Relaxed structures: In0.3125Ga0.6875As/Al0.875Ga0.125As0.9375Sb0.0625 on GaAs(001)

Each layer is strained to the substrate's lattice, and an alloy is one quasirandom cell.

A superlattice of the two layers (Al21As46Ga18In9Sb2), relaxed in r2SCAN:
96
Lattice="7.9917 0 0 0 7.9917 0 0 0 34.9723" pbc="T T T"
In 0.061 4.011 0.81
Ga 3.934 4.021 0.813
In 0.037 7.972 0.754
In 3.965 7.98 0.761
As 5.903 4.084 2.238
As 6 7.906 2.323
As 2.087 3.994 2.417
As 1.998 0.008 2.45
In 5.983 2.021 3.794
Ga 2.011 5.992 3.83
Ga 5.98 5.974 3.757
Ga 2.015 2.004 3.852
As 4.026 5.994 5.218
As 7.962 5.98 5.201
As 0.077 2.004 5.324
As 3.923 1.995 5.344
Ga 4.004 4.032 6.672
Ga 7.985 4.028 6.674
Ga 4.005 7.952 6.676
Ga 7.982 7.952 6.678
As 2.001 4.095 8.035
As 5.977 0 8.122
As 5.991 3.997 8.102
As 2.01 7.889 8.055
Ga 5.971 2.011 9.545
Ga 2.017 5.978 9.533
Ga 5.978 5.983 9.533
In 2.021 2.008 9.552
As 0.011 5.997 10.885
As 7.89 1.983 11.006
As 3.988 5.917 10.975
As 4.095 2.088 11.1
Ga 4.01 4.044 12.548
In 7.982 4.032 12.553
In 0.011 7.944 12.583
In 3.995 7.957 12.578
As 2.093 3.998 14.069
As 5.9 4.112 14.075
As 2.005 0.003 14.231
As 5.997 7.874 14.185
In 5.979 2.024 15.601
Ga 2.024 2.055 15.559
Ga 2.02 5.941 15.554
Ga 5.975 5.965 15.64
As 0.035 5.939 16.997
As 3.963 5.959 17.039
As 0.12 2.045 17.072
As 3.883 2.028 17.115
Al 0.13 7.971 18.367
Al 3.867 7.972 18.414
Al 0.03 4.011 18.513
Al 3.969 4.012 18.526
Sb 6.006 0.009 19.87
As 5.997 3.997 19.91
As 1.985 7.973 19.943
As 1.996 4.014 19.962
Al 1.994 1.997 21.347
Al 5.998 2.09 21.419
Ga 5.996 5.928 21.403
Al 1.993 5.995 21.379
As 0.016 2.011 22.796
As 3.979 2.013 22.79
As 0.007 5.982 22.806
As 3.988 5.978 22.799
Ga 4 0 24.197
Al 7.986 0.002 24.196
Al 0.007 3.995 24.217
Al 3.988 3.994 24.222
As 5.997 0.001 25.62
As 1.994 3.997 25.616
As 5.997 3.994 25.625
As 1.993 7.991 25.614
Al 1.994 2.009 27.017
Al 5.996 1.994 27.036
Al 1.994 5.983 27.019
Al 5.996 5.997 27.037
As 0.009 2.003 28.446
As 3.985 2.014 28.426
As 0.011 5.986 28.45
As 3.983 5.975 28.431
Al 0.087 0.001 29.848
Al 3.904 0 29.798
Al 3.997 3.992 29.872
Al 7.991 3.993 29.882
As 2.022 0.01 31.33
As 2.004 3.985 31.277
As 5.988 3.987 31.301
Sb 5.964 0.01 31.363
Al 2.021 2.026 32.741
Al 2.017 5.967 32.7
Ga 5.966 5.883 32.833
Al 5.969 2.126 32.864
As 0.033 2.023 34.14
As 0.044 5.964 34.105
As 3.958 2.122 34.249
As 3.94 5.881 34.209
